Relaxed structures from a DFT study of these cases:
- MoCl5 adsorbed on a full inhibitor layer of trimethoxy(phenyl)silane (bound by SiPh(OMe)3 → SiC8H11O2* + CH3O*; 1.1 per nm²) on bare TiN(100)
- the reaction MoCl5 → MoCl4* + Cl* at a full inhibitor layer of trimethoxy(phenyl)silane (bound by SiPh(OMe)3 → SiC8H11O2* + CH3O*; 1.1 per nm²) on bare TiN(100)
- MoCl5 adsorbed on a full inhibitor layer of trimethoxy(phenyl)silane (bound by SiPh(OMe)3 → SiC8H11O2* + CH3O*; 1.1 per nm²), less one molecule per cell, on bare TiN(100)
- the reaction MoCl5 → MoCl4* + Cl* at a full inhibitor layer of trimethoxy(phenyl)silane (bound by SiPh(OMe)3 → SiC8H11O2* + CH3O*; 1.1 per nm²), less one molecule per cell, on bare TiN(100)

They can include metastable forms and reference structures, such as a clean host or a free molecule. Learned potentials proposed many of the starting structures, and made any amorphous part.

A slab (C9Cl5H14MoN80O3SiTi80, net moment 1.2 μB), relaxed in r2SCAN+rVV10 with the first 80 atoms held:
193
Lattice="13.3585 0 0 0 13.3585 0 0 0 25" pbc="T T F"
N 0 0 6
N 6.679 0 6
Ti 4.676 0.668 6
Ti 11.355 0.668 6
N 2.672 1.336 6
N 9.351 1.336 6
Ti 0.668 2.004 6
Ti 7.347 2.004 6
N 5.343 2.672 6
N 12.023 2.672 6
Ti 3.34 3.34 6
Ti 10.019 3.34 6
N 1.336 4.008 6
N 8.015 4.008 6
Ti 6.011 4.676 6
Ti 12.691 4.676 6
N 4.008 5.343 6
N 10.687 5.343 6
Ti 2.004 6.011 6
Ti 8.683 6.011 6
N 0 6.679 6
N 6.679 6.679 6
Ti 4.676 7.347 6
Ti 11.355 7.347 6
N 2.672 8.015 6
N 9.351 8.015 6
Ti 0.668 8.683 6
Ti 7.347 8.683 6
N 5.343 9.351 6
N 12.023 9.351 6
Ti 3.34 10.019 6
Ti 10.019 10.019 6
N 1.336 10.687 6
N 8.015 10.687 6
Ti 6.011 11.355 6
Ti 12.691 11.355 6
N 4.008 12.023 6
N 10.687 12.023 6
Ti 2.004 12.691 6
Ti 8.683 12.691 6
Ti 0 0 8.112
Ti 6.679 0 8.112
N 4.676 0.668 8.112
N 11.355 0.668 8.112
Ti 2.672 1.336 8.112
Ti 9.351 1.336 8.112
N 0.668 2.004 8.112
N 7.347 2.004 8.112
Ti 5.343 2.672 8.112
Ti 12.023 2.672 8.112
N 3.34 3.34 8.112
N 10.019 3.34 8.112
Ti 1.336 4.008 8.112
Ti 8.015 4.008 8.112
N 6.011 4.676 8.112
N 12.691 4.676 8.112
Ti 4.008 5.343 8.112
Ti 10.687 5.343 8.112
N 2.004 6.011 8.112
N 8.683 6.011 8.112
Ti 0 6.679 8.112
Ti 6.679 6.679 8.112
N 4.676 7.347 8.112
N 11.355 7.347 8.112
Ti 2.672 8.015 8.112
Ti 9.351 8.015 8.112
N 0.668 8.683 8.112
N 7.347 8.683 8.112
Ti 5.343 9.351 8.112
Ti 12.023 9.351 8.112
N 3.34 10.019 8.112
N 10.019 10.019 8.112
Ti 1.336 10.687 8.112
Ti 8.015 10.687 8.112
N 6.011 11.355 8.112
N 12.691 11.355 8.112
Ti 4.008 12.023 8.112
Ti 10.687 12.023 8.112
N 2.004 12.691 8.112
N 8.683 12.691 8.112
N 6.677 0 10.24
Ti 4.669 0.658 10.205
N 2.675 1.332 10.234
N 9.347 1.336 10.239
Ti 0.668 1.997 10.213
Ti 7.366 2.034 10.22
N 5.341 2.672 10.234
N 12.014 2.667 10.242
Ti 3.336 3.344 10.216
Ti 9.992 3.333 10.227
N 1.338 4.011 10.233
Ti 6.038 4.675 10.21
Ti 12.688 4.657 10.231
N 4.016 5.347 10.238
N 10.688 5.343 10.233
Ti 2.007 6.023 10.207
Ti 8.676 5.978 10.209
N 0.001 6.681 10.233
N 6.674 6.682 10.235
Ti 11.358 7.349 10.204
Ti 4.657 7.376 10.226
N 9.349 8.008 10.235
Ti 0.702 8.697 10.216
Ti 7.337 8.682 10.206
N 12.031 9.346 10.233
Ti 10.024 10.035 10.236
N 8.007 10.689 10.236
Ti 5.977 11.334 10.218
Ti 12.686 11.359 10.219
N 10.688 12.027 10.246
Ti 2.018 12.662 10.229
Ti 8.693 12.7 10.233
N 0.002 13.356 10.237
Ti 11.344 0.672 10.254
N 8.012 4.01 10.264
N 2.674 8.02 10.268
N 5.338 9.349 10.268
N 1.342 10.684 10.27
N 4.006 12.015 10.267
Ti 3.344 10.013 10.359
Ti 2.681 1.369 12.226
Ti 5.358 2.675 12.221
Ti 12.086 2.775 12.249
Ti 1.351 4.002 12.23
Ti 4 5.33 12.22
Ti 10.67 5.358 12.219
Ti 6.685 6.674 12.22
Ti 13.35 6.659 12.222
Ti 9.364 8.035 12.218
Ti 12.033 9.322 12.22
Ti 8.005 10.684 12.222
Ti 0.099 13.348 12.222
Ti 6.661 13.333 12.218
N 4.682 0.697 12.317
Ti 9.219 1.397 12.28
N 0.673 2.009 12.344
N 10.025 3.358 12.336
N 5.999 4.69 12.339
N 2.001 5.981 12.314
N 8.687 6.029 12.344
N 4.687 7.325 12.326
N 0.652 8.661 12.327
N 7.373 8.667 12.311
N 6.026 11.363 12.332
N 12.677 11.354 12.301
Ti 10.652 11.886 12.291
N 7.319 2.006 12.372
N 3.347 3.344 12.386
N 12.694 4.692 12.384
N 11.355 7.34 12.377
Ti 2.656 7.969 12.396
Ti 5.386 9.34 12.396
N 3.341 10.01 12.445
N 10.014 9.991 12.417
Ti 1.294 10.672 12.394
Ti 4.001 12.068 12.393
N 2 12.71 12.351
N 8.666 12.686 12.365
N 11.36 0.677 12.57
Ti 8.009 4.046 12.569
Si 11.094 0.585 14.253
O 7.947 4.148 14.414
O 9.622 1.316 14.46
O 10.945 12.323 14.513
Mo 3.35 9.987 14.686
Cl 2.593 7.665 14.828
Cl 5.673 9.246 14.825
Cl 1.005 10.691 14.837
Cl 4.101 12.317 14.836
H 6.429 5.414 15.027
H 11.374 3.36 15.096
H 8.079 6.076 15.144
C 12.43 1.472 15.156
C 12.336 2.873 15.243
H 8.143 0.157 15.343
C 7.478 5.16 15.253
H 0.42 13.141 15.342
C 0.316 0.863 15.391
C 8.665 1.103 15.51
H 7.969 1.938 15.476
C 0.107 3.641 15.528
H 0.027 4.721 15.595
H 11.434 10.633 15.566
C 1.436 1.632 15.685
C 1.336 3.022 15.737
C 10.849 11.54 15.71
H 2.385 1.138 15.869
H 9.804 11.286 15.894
H 2.211 3.623 15.959
H 7.527 4.846 16.301
H 9.172 1.081 16.477
H 11.256 12.095 16.557
Cl 3.352 10.002 17.058

A slab (C9Cl5H14MoN80O3SiTi80, net moment 1.3 μB), relaxed in r2SCAN+rVV10 with the first 80 atoms held:
193
Lattice="13.3585 0 0 0 13.3585 0 0 0 25" pbc="T T F"
N 0 0 6
N 6.679 0 6
Ti 4.676 0.668 6
Ti 11.355 0.668 6
N 2.672 1.336 6
N 9.351 1.336 6
Ti 0.668 2.004 6
Ti 7.347 2.004 6
N 5.343 2.672 6
N 12.023 2.672 6
Ti 3.34 3.34 6
Ti 10.019 3.34 6
N 1.336 4.008 6
N 8.015 4.008 6
Ti 6.011 4.676 6
Ti 12.691 4.676 6
N 4.008 5.343 6
N 10.687 5.343 6
Ti 2.004 6.011 6
Ti 8.683 6.011 6
N 0 6.679 6
N 6.679 6.679 6
Ti 4.676 7.347 6
Ti 11.355 7.347 6
N 2.672 8.015 6
N 9.351 8.015 6
Ti 0.668 8.683 6
Ti 7.347 8.683 6
N 5.343 9.351 6
N 12.023 9.351 6
Ti 3.34 10.019 6
Ti 10.019 10.019 6
N 1.336 10.687 6
N 8.015 10.687 6
Ti 6.011 11.355 6
Ti 12.691 11.355 6
N 4.008 12.023 6
N 10.687 12.023 6
Ti 2.004 12.691 6
Ti 8.683 12.691 6
Ti 0 0 8.112
Ti 6.679 0 8.112
N 4.676 0.668 8.112
N 11.355 0.668 8.112
Ti 2.672 1.336 8.112
Ti 9.351 1.336 8.112
N 0.668 2.004 8.112
N 7.347 2.004 8.112
Ti 5.343 2.672 8.112
Ti 12.023 2.672 8.112
N 3.34 3.34 8.112
N 10.019 3.34 8.112
Ti 1.336 4.008 8.112
Ti 8.015 4.008 8.112
N 6.011 4.676 8.112
N 12.691 4.676 8.112
Ti 4.008 5.343 8.112
Ti 10.687 5.343 8.112
N 2.004 6.011 8.112
N 8.683 6.011 8.112
Ti 0 6.679 8.112
Ti 6.679 6.679 8.112
N 4.676 7.347 8.112
N 11.355 7.347 8.112
Ti 2.672 8.015 8.112
Ti 9.351 8.015 8.112
N 0.668 8.683 8.112
N 7.347 8.683 8.112
Ti 5.343 9.351 8.112
Ti 12.023 9.351 8.112
N 3.34 10.019 8.112
N 10.019 10.019 8.112
Ti 1.336 10.687 8.112
Ti 8.015 10.687 8.112
N 6.011 11.355 8.112
N 12.691 11.355 8.112
Ti 4.008 12.023 8.112
Ti 10.687 12.023 8.112
N 2.004 12.691 8.112
N 8.683 12.691 8.112
N 6.678 0 10.239
Ti 4.671 0.658 10.204
N 2.675 1.332 10.233
N 9.348 1.336 10.239
Ti 0.668 1.997 10.211
Ti 7.368 2.034 10.22
N 5.343 2.673 10.234
N 12.014 2.667 10.241
Ti 3.337 3.344 10.217
Ti 9.993 3.333 10.228
N 1.339 4.011 10.232
Ti 6.038 4.676 10.21
Ti 12.688 4.656 10.232
N 4.017 5.347 10.239
N 10.688 5.343 10.234
Ti 2.007 6.024 10.207
Ti 8.677 5.978 10.208
N 0.001 6.681 10.233
N 6.675 6.682 10.234
Ti 11.359 7.349 10.204
Ti 4.658 7.376 10.226
N 9.35 8.009 10.235
Ti 0.702 8.697 10.217
Ti 7.338 8.682 10.205
N 12.032 9.346 10.232
Ti 10.025 10.035 10.235
N 8.007 10.689 10.235
Ti 5.978 11.334 10.218
Ti 12.686 11.359 10.219
N 10.688 12.028 10.244
Ti 2.017 12.663 10.23
Ti 8.693 12.7 10.233
N 0.002 13.356 10.236
Ti 11.345 0.673 10.26
N 8.013 4.011 10.263
N 2.675 8.019 10.269
N 5.34 9.349 10.269
N 1.342 10.684 10.27
N 4.006 12.017 10.267
Ti 3.346 10.013 10.361
Ti 2.682 1.369 12.225
Ti 5.358 2.676 12.22
Ti 12.088 2.774 12.25
Ti 1.352 4.002 12.229
Ti 4 5.331 12.222
Ti 10.67 5.358 12.22
Ti 6.686 6.675 12.219
Ti 13.351 6.661 12.221
Ti 9.365 8.035 12.218
Ti 12.034 9.322 12.219
Ti 8.005 10.684 12.222
Ti 0.101 13.348 12.224
Ti 6.662 13.333 12.218
N 4.684 0.698 12.318
Ti 9.221 1.398 12.279
N 0.675 2.01 12.342
N 10.025 3.359 12.336
N 6 4.69 12.339
N 2.001 5.98 12.313
N 8.687 6.029 12.344
N 4.689 7.324 12.325
N 0.652 8.661 12.329
N 7.375 8.668 12.309
N 6.028 11.363 12.331
N 12.677 11.354 12.303
Ti 10.652 11.887 12.289
N 7.32 2.007 12.371
N 3.348 3.345 12.388
N 12.695 4.694 12.384
N 11.356 7.341 12.377
Ti 2.658 7.97 12.401
Ti 5.386 9.34 12.4
N 3.342 10.012 12.449
N 10.014 9.991 12.415
Ti 1.293 10.672 12.391
Ti 4.002 12.071 12.39
N 2.002 12.709 12.353
N 8.667 12.687 12.366
N 11.359 0.677 12.566
Ti 8.009 4.047 12.571
Si 11.096 0.585 14.249
O 7.949 4.146 14.414
O 9.626 1.321 14.464
O 10.931 12.325 14.513
Mo 3.363 9.971 14.692
Cl 2.601 7.648 14.831
Cl 5.69 9.232 14.828
Cl 1.014 10.678 14.841
Cl 4.112 12.309 14.835
C 12.441 1.464 15.149
H 11.394 3.356 15.085
H 6.398 5.352 15.063
H 8.02 6.085 15.124
C 12.355 2.865 15.23
H 8.187 0.106 15.342
C 7.462 5.145 15.259
H 0.425 13.127 15.335
C 0.324 0.85 15.381
H 7.926 1.879 15.438
C 8.661 1.079 15.499
C 0.131 3.63 15.503
H 0.055 4.71 15.566
H 11.511 10.678 15.589
C 1.451 1.615 15.663
C 1.357 3.005 15.709
C 10.854 11.539 15.71
H 2.397 1.117 15.847
H 2.236 3.603 15.923
H 9.826 11.209 15.858
H 7.559 4.843 16.307
H 9.15 1.101 16.475
H 11.187 12.124 16.568
Cl 3.377 9.986 17.065

A slab (C9H14N80O3SiTi80), relaxed in r2SCAN+rVV10 with the first 80 atoms held:
187
Lattice="13.3585 0 0 0 13.3585 0 0 0 25" pbc="T T F"
N 0 0 6
N 6.679 0 6
Ti 4.676 0.668 6
Ti 11.355 0.668 6
N 2.672 1.336 6
N 9.351 1.336 6
Ti 0.668 2.004 6
Ti 7.347 2.004 6
N 5.343 2.672 6
N 12.023 2.672 6
Ti 3.34 3.34 6
Ti 10.019 3.34 6
N 1.336 4.008 6
N 8.015 4.008 6
Ti 6.011 4.676 6
Ti 12.691 4.676 6
N 4.008 5.343 6
N 10.687 5.343 6
Ti 2.004 6.011 6
Ti 8.683 6.011 6
N 0 6.679 6
N 6.679 6.679 6
Ti 4.676 7.347 6
Ti 11.355 7.347 6
N 2.672 8.015 6
N 9.351 8.015 6
Ti 0.668 8.683 6
Ti 7.347 8.683 6
N 5.343 9.351 6
N 12.023 9.351 6
Ti 3.34 10.019 6
Ti 10.019 10.019 6
N 1.336 10.687 6
N 8.015 10.687 6
Ti 6.011 11.355 6
Ti 12.691 11.355 6
N 4.008 12.023 6
N 10.687 12.023 6
Ti 2.004 12.691 6
Ti 8.683 12.691 6
Ti 0 0 8.112
Ti 6.679 0 8.112
N 4.676 0.668 8.112
N 11.355 0.668 8.112
Ti 2.672 1.336 8.112
Ti 9.351 1.336 8.112
N 0.668 2.004 8.112
N 7.347 2.004 8.112
Ti 5.343 2.672 8.112
Ti 12.023 2.672 8.112
N 3.34 3.34 8.112
N 10.019 3.34 8.112
Ti 1.336 4.008 8.112
Ti 8.015 4.008 8.112
N 6.011 4.676 8.112
N 12.691 4.676 8.112
Ti 4.008 5.343 8.112
Ti 10.687 5.343 8.112
N 2.004 6.011 8.112
N 8.683 6.011 8.112
Ti 0 6.679 8.112
Ti 6.679 6.679 8.112
N 4.676 7.347 8.112
N 11.355 7.347 8.112
Ti 2.672 8.015 8.112
Ti 9.351 8.015 8.112
N 0.668 8.683 8.112
N 7.347 8.683 8.112
Ti 5.343 9.351 8.112
Ti 12.023 9.351 8.112
N 3.34 10.019 8.112
N 10.019 10.019 8.112
Ti 1.336 10.687 8.112
Ti 8.015 10.687 8.112
N 6.011 11.355 8.112
N 12.691 11.355 8.112
Ti 4.008 12.023 8.112
Ti 10.687 12.023 8.112
N 2.004 12.691 8.112
N 8.683 12.691 8.112
N 6.679 0.004 10.241
N 13.355 0 10.238
Ti 4.674 0.668 10.215
N 2.68 1.337 10.235
N 9.351 1.339 10.245
Ti 0.671 1.999 10.213
Ti 7.362 2.027 10.226
N 5.342 2.673 10.239
N 12.015 2.671 10.242
Ti 3.338 3.344 10.22
Ti 9.991 3.336 10.23
N 1.34 4.012 10.235
Ti 6.034 4.67 10.214
Ti 12.692 4.667 10.231
N 4.013 5.342 10.241
N 10.685 5.344 10.238
Ti 2.003 6.015 10.218
Ti 8.671 5.983 10.211
N 6.678 6.679 10.237
N 13.357 6.679 10.237
Ti 4.672 7.346 10.221
Ti 11.352 7.35 10.21
N 2.672 8.014 10.237
N 9.348 8.008 10.239
Ti 0.671 8.681 10.211
Ti 7.346 8.678 10.217
N 5.345 9.348 10.236
N 12.025 9.348 10.235
Ti 3.345 10.015 10.214
Ti 10.022 10.031 10.232
N 1.336 10.686 10.239
N 8.014 10.687 10.237
Ti 6.011 11.349 10.212
Ti 12.678 11.365 10.236
N 4.009 12.022 10.238
N 10.687 12.025 10.239
Ti 1.999 12.694 10.231
Ti 8.699 12.701 10.24
Ti 11.355 0.668 10.268
N 8.011 4.01 10.27
Ti 2.688 1.357 12.236
Ti 5.355 2.671 12.23
Ti 12.087 2.776 12.236
Ti 1.355 4.008 12.231
Ti 3.998 5.345 12.227
Ti 10.672 5.359 12.225
Ti 0.002 6.668 12.23
Ti 6.677 6.682 12.227
Ti 2.671 8.016 12.23
Ti 9.353 8.033 12.226
Ti 12.046 9.323 12.224
Ti 5.342 9.352 12.23
Ti 1.342 10.668 12.226
Ti 7.99 10.678 12.227
Ti 3.998 12.023 12.229
Ti 0.121 13.342 12.242
Ti 6.655 13.329 12.226
Ti 9.226 1.405 12.281
N 0.679 2.011 12.341
N 10.03 3.358 12.343
N 5.992 4.689 12.347
N 8.683 6.03 12.35
Ti 10.648 11.879 12.277
N 4.678 0.666 12.389
N 7.319 2.004 12.379
N 3.347 3.346 12.39
N 12.697 4.692 12.399
N 2.012 6.016 12.392
N 4.673 7.347 12.386
N 11.355 7.345 12.386
N 0.673 8.677 12.39
N 7.338 8.678 12.387
N 3.341 10.011 12.388
N 10.011 9.989 12.41
N 12.703 11.343 12.387
N 6.005 11.351 12.391
N 2.025 12.682 12.393
N 8.668 12.688 12.374
Ti 7.999 4.049 12.549
N 11.365 0.67 12.556
Si 11.145 0.519 14.231
O 8.047 4.096 14.419
O 9.738 1.349 14.517
O 10.806 12.28 14.535
H 9.333 5.612 14.981
C 12.623 1.172 15.125
H 12.19 10.846 15.075
H 0.393 12.68 15.077
C 0.436 0.4 15.214
C 12.731 2.561 15.311
H 11.841 3.183 15.252
H 9.895 3.954 15.31
C 9.004 4.601 15.282
H 8.358 0.096 15.427
H 2.567 0.387 15.509
C 1.674 0.999 15.454
H 8.009 1.856 15.458
C 0.608 3.16 15.549
C 11.332 11.374 15.5
C 8.783 1.095 15.552
C 1.761 2.38 15.607
H 0.671 4.235 15.679
H 10.551 10.655 15.747
H 2.725 2.848 15.766
H 8.61 4.674 16.305
H 11.64 11.908 16.402
H 9.263 1.173 16.531

A slab (C9Cl5H14MoN80O3SiTi80, net moment 1.1 μB), relaxed in r2SCAN+rVV10 with the first 80 atoms held:
193
Lattice="13.3585 0 0 0 13.3585 0 0 0 25" pbc="T T F"
N 0 0 6
N 6.679 0 6
Ti 4.676 0.668 6
Ti 11.355 0.668 6
N 2.672 1.336 6
N 9.351 1.336 6
Ti 0.668 2.004 6
Ti 7.347 2.004 6
N 5.343 2.672 6
N 12.023 2.672 6
Ti 3.34 3.34 6
Ti 10.019 3.34 6
N 1.336 4.008 6
N 8.015 4.008 6
Ti 6.011 4.676 6
Ti 12.691 4.676 6
N 4.008 5.343 6
N 10.687 5.343 6
Ti 2.004 6.011 6
Ti 8.683 6.011 6
N 0 6.679 6
N 6.679 6.679 6
Ti 4.676 7.347 6
Ti 11.355 7.347 6
N 2.672 8.015 6
N 9.351 8.015 6
Ti 0.668 8.683 6
Ti 7.347 8.683 6
N 5.343 9.351 6
N 12.023 9.351 6
Ti 3.34 10.019 6
Ti 10.019 10.019 6
N 1.336 10.687 6
N 8.015 10.687 6
Ti 6.011 11.355 6
Ti 12.691 11.355 6
N 4.008 12.023 6
N 10.687 12.023 6
Ti 2.004 12.691 6
Ti 8.683 12.691 6
Ti 0 0 8.112
Ti 6.679 0 8.112
N 4.676 0.668 8.112
N 11.355 0.668 8.112
Ti 2.672 1.336 8.112
Ti 9.351 1.336 8.112
N 0.668 2.004 8.112
N 7.347 2.004 8.112
Ti 5.343 2.672 8.112
Ti 12.023 2.672 8.112
N 3.34 3.34 8.112
N 10.019 3.34 8.112
Ti 1.336 4.008 8.112
Ti 8.015 4.008 8.112
N 6.011 4.676 8.112
N 12.691 4.676 8.112
Ti 4.008 5.343 8.112
Ti 10.687 5.343 8.112
N 2.004 6.011 8.112
N 8.683 6.011 8.112
Ti 0 6.679 8.112
Ti 6.679 6.679 8.112
N 4.676 7.347 8.112
N 11.355 7.347 8.112
Ti 2.672 8.015 8.112
Ti 9.351 8.015 8.112
N 0.668 8.683 8.112
N 7.347 8.683 8.112
Ti 5.343 9.351 8.112
Ti 12.023 9.351 8.112
N 3.34 10.019 8.112
N 10.019 10.019 8.112
Ti 1.336 10.687 8.112
Ti 8.015 10.687 8.112
N 6.011 11.355 8.112
N 12.691 11.355 8.112
Ti 4.008 12.023 8.112
Ti 10.687 12.023 8.112
N 2.004 12.691 8.112
N 8.683 12.691 8.112
N 0.001 -0.001 10.234
N 6.676 0.004 10.24
Ti 4.669 0.659 10.207
Ti 11.341 0.675 10.25
N 2.675 1.338 10.234
N 9.346 1.337 10.235
Ti 0.665 1.999 10.216
Ti 7.368 2.039 10.22
N 5.342 2.672 10.234
N 12.016 2.668 10.24
Ti 10 3.331 10.227
Ti 3.348 3.37 10.203
N 1.34 4.012 10.236
Ti 6.015 4.682 10.214
Ti 12.687 4.659 10.232
N 10.687 5.344 10.231
Ti 2.029 6.014 10.218
Ti 8.674 5.972 10.208
N 0.006 6.682 10.237
N 6.674 6.682 10.238
Ti 4.648 7.347 10.242
Ti 11.356 7.351 10.204
N 9.346 8.008 10.233
Ti 0.701 8.697 10.217
Ti 7.334 8.684 10.209
N 12.029 9.346 10.232
Ti 10.02 10.034 10.232
N 8.006 10.69 10.235
Ti 5.979 11.339 10.219
Ti 12.685 11.36 10.218
N 10.686 12.028 10.244
Ti 2.015 12.657 10.218
Ti 8.69 12.701 10.231
N 8.011 4.011 10.255
N 4.017 5.346 10.268
N 2.672 8.015 10.273
N 5.338 9.342 10.269
Ti 3.343 10.015 10.348
N 1.341 10.683 10.27
N 4.006 12.018 10.265
Ti 2.676 1.365 12.218
Ti 5.36 2.678 12.226
Ti 1.354 4.007 12.233
Ti 10.671 5.36 12.215
Ti 6.683 6.67 12.224
Ti 13.341 6.66 12.223
Ti 9.358 8.036 12.217
Ti 12.028 9.323 12.217
Ti 8.006 10.689 12.222
Ti 6.66 13.337 12.218
Ti 0.092 13.352 12.218
N 4.682 0.703 12.321
Ti 9.218 1.395 12.275
N 0.673 2.011 12.349
Ti 12.089 2.775 12.253
N 3.336 3.32 12.304
N 10.025 3.357 12.327
N 6.028 4.683 12.289
N 2 5.982 12.327
N 8.689 6.027 12.341
N 4.686 7.328 12.339
N 0.642 8.668 12.325
N 7.37 8.669 12.33
N 6.023 11.366 12.34
N 12.667 11.358 12.297
Ti 10.65 11.889 12.287
N 1.994 12.716 12.341
N 7.322 2.011 12.374
N 12.693 4.694 12.383
Ti 4.015 5.309 12.445
N 11.353 7.341 12.379
Ti 2.65 7.953 12.408
Ti 5.412 9.338 12.384
N 3.348 10.01 12.363
N 10.012 9.994 12.416
Ti 1.289 10.68 12.414
Ti 4 12.08 12.398
N 8.666 12.687 12.366
N 11.356 0.678 12.572
Ti 8.015 4.045 12.579
Si 11.083 0.594 14.254
O 8 4.152 14.41
Mo 3.254 10.071 14.397
O 9.601 1.311 14.451
O 10.949 12.33 14.52
Cl 4.166 4.976 14.79
Cl 2.471 7.848 14.868
Cl 5.529 9.296 14.862
Cl 0.993 10.782 14.892
Cl 4.037 12.321 14.887
H 11.247 3.355 15.094
H 6.808 5.718 15.053
C 12.385 1.516 15.166
C 12.229 2.913 15.248
H 8.573 5.95 15.242
H 8.108 0.168 15.327
C 7.757 5.215 15.287
H 0.45 13.247 15.346
C 0.297 0.964 15.402
C 8.637 1.11 15.494
H 7.947 1.95 15.454
C 13.323 3.729 15.535
H 13.196 4.805 15.591
H 11.396 10.635 15.581
C 1.382 1.784 15.69
C 1.222 3.17 15.741
C 10.84 11.56 15.722
H 2.358 1.341 15.862
H 2.075 3.809 15.937
H 9.79 11.337 15.918
H 7.679 4.845 16.316
H 9.139 1.086 16.464
H 11.269 12.11 16.561
